Relaxed surfaces of Ta3C2B (I41/amd)

Miller indices refer to the conventional cell with roughly a = 3.2 Å, c = 53.9 Å. A slab's termination, or an adsorbate's site, needn't be the most stable one. Unless it was free, the lattice is the bulk crystal's, which may come from another functional.

A (001) slab (4 B, 8 C and 12 Ta atoms), relaxed in r2SCAN:
24
Lattice="3.1629 0 0 0 3.1629 0 0 0 39.5753" pbc="T T F"
C 0 2.372 7.452
Ta 1.581 0.791 7.583
C 1.581 0.791 9.594
Ta 0 2.372 9.738
Ta 1.581 0.791 11.772
B 0 2.372 12.564
B 0 0.791 13.554
Ta 1.581 2.372 14.356
Ta 0 0.791 16.46
C 1.581 2.372 16.494
Ta 1.581 2.372 18.627
C 0 0.791 18.668
Ta 0 0.791 20.949
C 1.581 2.372 20.908
C 0 0.791 23.082
Ta 1.581 2.372 23.115
Ta 0 0.791 25.22
B 1.581 2.372 26.022
B 0 2.372 27.011
Ta 1.581 0.791 27.803
Ta 0 2.372 29.837
C 1.581 0.791 29.981
Ta 1.581 0.791 31.992
C 0 2.372 32.123
